Relaxed structures: I41/amd TiO2(101) on I-42d CuGaS2(110)

4 cells of TiO2(101) on 2 of CuGaS2(110), with [010] along [1-10]; the film is strained by +2.1% and −0.9% in the plane and −0.4% along its normal. The learned potential PET-MAD placed the film on the substrate, for up to three pairs of terminations. DFT then relaxed up to 6 Å on each side of the interface, with the rest of the substrate held and the rest of the film rigid, and the same atoms of each slab alone.

The interface (24 Cu, 24 Ga, 96 O, 48 S and 48 Ti atoms), relaxed in r2SCAN+rVV10:
240
Lattice="4.3727 6.0972 0 -8.5019 6.0972 0 0 0 56" pbc="T T F"
S -3.189 2.337 6.853
S -5.254 8.434 6.853
S -7.486 5.406 7.177
S -1.048 5.406 7.177
Cu -1.369 3.237 7.706
Ga -5.573 6.471 7.698
Ga 0.864 6.471 7.698
Cu -3.434 9.334 7.706
Cu -6.149 8.968 8.874
Cu 0.289 8.968 8.874
Ga -2.126 6.092 9.05
Ga 4.312 6.092 9.05
S 0.088 2.283 9.085
S -4.242 5.25 9.052
S 2.195 5.25 9.052
S -1.976 8.38 9.085
S -3.174 2.287 10.919
Ga -1.013 3.061 10.929
S -7.455 5.346 10.936
S -1.018 5.346 10.936
Cu -5.294 6.093 10.914
Cu 1.143 6.093 10.914
S -5.239 8.384 10.919
Ga -3.078 9.158 10.929
Cu 0 0 12.805
S 0.029 2.285 12.807
Ga -4.251 3.049 12.805
Ga 2.186 3.049 12.805
S -4.22 5.337 12.803
S 2.218 5.337 12.803
Cu -2.065 6.097 12.805
S -2.035 8.382 12.807
S -3.187 2.288 14.682
Cu -1.032 3.049 14.681
S -1.003 5.334 14.679
Ga -5.283 6.097 14.681
Ga 1.154 6.097 14.681
S -5.252 8.385 14.682
Cu -3.097 9.146 14.681
S -3.067 11.431 14.679
Ga 0 0 16.556
S 0.031 2.288 16.555
Cu -4.251 3.049 16.556
Cu 2.186 3.049 16.556
S -4.221 5.334 16.558
S 2.216 5.334 16.558
Ga -2.065 6.097 16.556
S -2.033 8.385 16.555
Ga -1.032 3.049 18.432
S -7.438 5.337 18.434
S -1.001 5.337 18.434
Cu -5.283 6.097 18.432
Cu 1.154 6.097 18.432
S -5.254 8.382 18.43
S 1.183 8.382 18.43
Ga -3.097 9.146 18.432
Cu 0 0 20.308
S 0.029 2.285 20.31
Ga -4.251 3.049 20.308
Ga 2.186 3.049 20.308
S -4.22 5.337 20.306
S 2.218 5.337 20.306
Cu -2.065 6.097 20.308
S -2.035 8.382 20.31
S -3.187 2.288 22.186
Cu -1.032 3.049 22.184
S -1.003 5.334 22.182
Ga -5.283 6.097 22.184
Ga 1.154 6.097 22.184
S -5.252 8.385 22.186
Cu -3.097 9.146 22.184
S -3.067 11.431 22.182
S 2.197 5.302 24.049
S -2.006 8.406 24.039
S 0.007 2.266 24.07
Cu 2.157 3.018 24.053
Cu -4.233 3.095 24.058
S -4.216 5.373 24.076
Ga -2.055 6.118 24.051
Ga 4.35 6.074 24.061
S -3.176 2.297 25.918
S -0.995 5.354 25.93
Cu 1.153 6.126 25.907
Ga -3.138 9.1 25.894
S -3.057 11.405 25.909
Ga -1.003 3.086 25.957
Cu -5.277 6.084 25.976
S -5.288 8.394 25.953
Cu -2.444 5.724 27.641
Cu 0.219 0.336 27.682
Ga 2.446 3.515 27.736
S -2.282 8.028 27.714
S 0.285 2.65 27.808
S -4.584 4.986 27.848
S 2.412 5.778 27.764
Ga -0.098 8.841 27.751
O 0.461 7.945 29.314
O -5.077 9.2 29.317
O -1.756 4.796 29.378
O -7.215 6.165 29.382
Ti -5.736 5.307 30.098
Ti 1.778 6.707 30.092
O -1.192 1.882 30.242
Ti -0.492 3.691 30.151
O 1.014 4.892 30.229
Ti -3.533 8.345 30.157
O -2.04 9.618 30.215
O -4.255 6.593 30.264
O 1.142 2.523 30.821
O 3.294 5.598 30.807
O -1.963 7.24 30.767
Ti 0.395 0.765 30.924
O -4.125 4.165 30.859
Ti -2.71 5.452 30.914
Ti 2.515 3.829 30.967
Ti -0.517 8.528 30.965
O -1.264 4.28 31.732
O -6.554 5.883 31.728
O 0.878 7.292 31.673
O -4.345 8.968 31.69
O 0.126 0.972 32.871
O 2.32 4.014 32.862
O -2.955 5.644 32.868
O -0.799 8.654 32.861
Ti -1.527 4.511 33.629
Ti -6.857 6.048 33.61
Ti 0.67 7.546 33.606
Ti -4.659 9.091 33.636
O -2.288 2.739 33.759
O -0.092 5.789 33.779
O -5.422 7.338 33.765
O -3.242 10.38 33.778
O 0.018 3.404 34.295
O -5.309 4.942 34.286
O 2.202 6.449 34.282
O -3.132 8 34.297
Ti -0.743 1.653 34.446
Ti 1.443 4.702 34.446
Ti -3.901 6.226 34.446
Ti -1.714 9.275 34.446
O -2.409 5.142 35.193
O -7.753 6.667 35.193
O -0.222 8.191 35.193
O -5.566 9.715 35.193
O -1.002 1.854 36.356
O 1.185 4.903 36.356
O -4.159 6.427 36.356
O -1.973 9.476 36.356
Ti 0.489 0.771 37.099
Ti 2.675 3.82 37.099
Ti -2.669 5.344 37.099
Ti -0.482 8.393 37.099
O -3.437 3.586 37.26
O -1.25 6.634 37.26
O -6.594 8.159 37.26
O -4.408 11.207 37.26
O -1.135 4.243 37.792
O -6.479 5.768 37.792
O 1.051 7.292 37.792
O -4.293 8.816 37.792
Ti -1.904 2.486 37.949
Ti 0.282 5.535 37.949
Ti -5.062 7.059 37.949
Ti -2.876 10.107 37.949
O -0.412 1.402 38.696
O 1.774 4.451 38.696
O -3.57 5.975 38.696
O -1.384 9.024 38.696
O -2.163 2.687 39.859
O 0.023 5.736 39.859
O -5.321 7.26 39.859
O -3.134 10.309 39.859
Ti -0.672 1.604 40.602
Ti 1.514 4.653 40.602
Ti -3.83 6.177 40.602
Ti -1.644 9.226 40.602
O 0.746 2.894 40.763
O -4.598 4.419 40.763
O 2.933 5.943 40.763
O -2.412 7.467 40.763
O -2.296 5.076 41.294
O -7.64 6.601 41.294
O -0.11 8.125 41.294
O -5.454 9.649 41.294
Ti -3.066 3.319 41.451
Ti -0.879 6.367 41.451
Ti -6.224 7.892 41.451
Ti -4.037 10.94 41.451
O -1.574 2.235 42.199
O 0.613 5.284 42.199
O -4.731 6.808 42.199
O -2.545 9.857 42.199
O -3.324 3.52 43.361
O -1.138 6.569 43.361
O -6.482 8.093 43.361
O -4.296 11.142 43.361
Ti -1.834 2.437 44.104
Ti 0.353 5.486 44.104
Ti -4.991 7.01 44.104
Ti -2.805 10.059 44.104
O -0.415 3.727 44.266
O -5.759 5.252 44.266
O 1.771 6.776 44.266
O -3.573 8.3 44.266
O -0.297 1.336 44.753
O 1.89 4.385 44.753
O -3.454 5.909 44.753
O -1.268 8.958 44.753
Ti 1.147 2.608 44.897
Ti -4.197 4.132 44.897
Ti 3.333 5.657 44.897
Ti -2.011 7.181 44.897
O -2.767 3.104 45.71
O -0.58 6.152 45.71
O -5.925 7.677 45.71
O -3.738 10.725 45.71
O 0.76 2.884 46.793
O -4.584 4.409 46.793
O 2.947 5.933 46.793
O -2.397 7.457 46.793
Ti -3.077 3.326 47.748
Ti -0.891 6.374 47.748
Ti -6.235 7.899 47.748
Ti -4.049 10.947 47.748
O -1.642 4.607 47.776
O -6.986 6.131 47.776
O 0.545 7.655 47.776
O -4.8 9.18 47.776
Ti -0.023 3.444 48.289
Ti -5.367 4.968 48.289
Ti 2.164 6.493 48.289
Ti -3.181 8.017 48.289
O -1.55 2.232 48.516
O 0.637 5.28 48.516
O -4.707 6.805 48.516
O -2.521 9.853 48.516
O 1.287 2.508 49.15
O -4.057 4.032 49.15
O 3.473 5.556 49.15
O -1.871 7.081 49.15

The strained slab of I41/amd TiO2(101) alone (96 O and 48 Ti atoms), relaxed in r2SCAN+rVV10:
144
Lattice="4.3727 6.0972 0 -8.5019 6.0972 0 0 0 33.6" pbc="T T F"
O -1.709 4.653 6.926
O -7.053 6.178 6.925
O 0.478 7.702 6.925
O -4.867 9.226 6.925
O -1.056 1.875 7.572
O 1.13 4.924 7.572
O -4.214 6.448 7.573
O -2.027 9.497 7.572
Ti -0.406 3.717 7.772
Ti -5.75 5.241 7.772
Ti 1.781 6.765 7.772
Ti -3.564 8.29 7.772
Ti 0.462 0.787 8.335
O 1.222 2.55 8.294
Ti 2.648 3.836 8.335
O -4.122 4.075 8.294
Ti -2.697 5.36 8.336
O 3.408 5.599 8.294
O -1.936 7.124 8.294
Ti -0.51 8.408 8.335
O -1.176 4.266 9.281
O -6.521 5.79 9.281
O 1.01 7.315 9.28
O -4.333 8.84 9.281
O 0.16 1.005 10.364
O 2.346 4.054 10.364
O -2.998 5.578 10.364
O -0.811 8.627 10.364
Ti -1.572 4.552 11.176
Ti -6.916 6.076 11.176
Ti 0.614 7.601 11.176
Ti -4.73 9.125 11.176
O -2.31 2.771 11.318
O -0.124 5.819 11.318
O -5.468 7.344 11.318
O -3.281 10.393 11.318
O 0.003 3.423 11.827
O -5.341 4.947 11.826
O 2.189 6.471 11.826
O -3.155 7.995 11.826
Ti -0.78 1.674 11.97
Ti 1.407 4.722 11.97
Ti -3.938 6.247 11.97
Ti -1.751 9.295 11.97
O -2.445 5.163 12.717
O -7.79 6.687 12.717
O -0.259 8.211 12.717
O -5.603 9.736 12.717
O -1.038 1.875 13.88
O 1.148 4.923 13.88
O -4.196 6.448 13.88
O -2.01 9.496 13.88
Ti 0.452 0.792 14.623
Ti 2.639 3.84 14.623
Ti -2.705 5.365 14.623
Ti -0.519 8.413 14.623
O -3.473 3.606 14.784
O -1.287 6.655 14.784
O -6.631 8.179 14.784
O -4.445 11.228 14.784
O -1.172 4.264 15.316
O -6.516 5.788 15.316
O 1.015 7.313 15.316
O -4.329 8.837 15.316
Ti -1.941 2.506 15.473
Ti 0.245 5.555 15.473
Ti -5.099 7.08 15.473
Ti -2.913 10.128 15.473
O -0.449 1.423 16.22
O 1.737 4.471 16.22
O -3.607 5.996 16.22
O -1.421 9.044 16.22
O -2.2 2.708 17.383
O -0.013 5.756 17.383
O -5.358 7.281 17.383
O -3.171 10.329 17.383
Ti -0.709 1.625 18.125
Ti 1.477 4.673 18.125
Ti -3.867 6.197 18.125
Ti -1.681 9.246 18.125
O 0.709 2.915 18.287
O -4.635 4.439 18.287
O 2.896 5.964 18.287
O -2.449 7.488 18.287
O -2.333 5.097 18.818
O -7.677 6.621 18.818
O -0.147 8.146 18.818
O -5.491 9.67 18.818
Ti -3.103 3.339 18.975
Ti -0.916 6.388 18.975
Ti -6.26 7.912 18.975
Ti -4.074 10.961 18.975
O -1.611 2.256 19.723
O 0.576 5.304 19.723
O -4.768 6.829 19.723
O -2.582 9.877 19.723
O -3.361 3.541 20.885
O -1.175 6.589 20.885
O -6.519 8.114 20.885
O -4.333 11.162 20.885
Ti -1.87 2.458 21.628
Ti 0.316 5.506 21.628
Ti -5.028 7.03 21.628
Ti -2.842 10.079 21.628
O -0.452 3.748 21.79
O -5.796 5.272 21.79
O 1.734 6.796 21.79
O -3.61 8.321 21.79
O -0.333 1.357 22.276
O 1.853 4.405 22.276
O -3.491 5.929 22.276
O -1.305 8.978 22.276
Ti 1.11 2.628 22.421
Ti -4.234 4.153 22.421
Ti 3.296 5.677 22.421
Ti -2.048 7.202 22.421
O -2.804 3.124 23.234
O -0.617 6.173 23.234
O -5.961 7.697 23.234
O -3.775 10.746 23.234
O 0.724 2.905 24.317
O -4.621 4.429 24.317
O 2.91 5.953 24.317
O -2.434 7.478 24.317
Ti -3.114 3.346 25.271
O -1.679 4.627 25.3
O -7.023 6.152 25.3
Ti -0.928 6.395 25.271
O 0.508 7.676 25.3
Ti -6.272 7.919 25.271
O -4.836 9.2 25.3
Ti -4.085 10.968 25.271
Ti -0.06 3.465 25.813
Ti -5.404 4.989 25.813
Ti 2.127 6.513 25.813
Ti -3.217 8.037 25.813
O -1.586 2.252 26.04
O 0.6 5.301 26.04
O -4.744 6.825 26.04
O -2.558 9.874 26.04
O 1.25 2.528 26.674
O -4.094 4.053 26.674
O 3.436 5.577 26.674
O -1.908 7.101 26.674
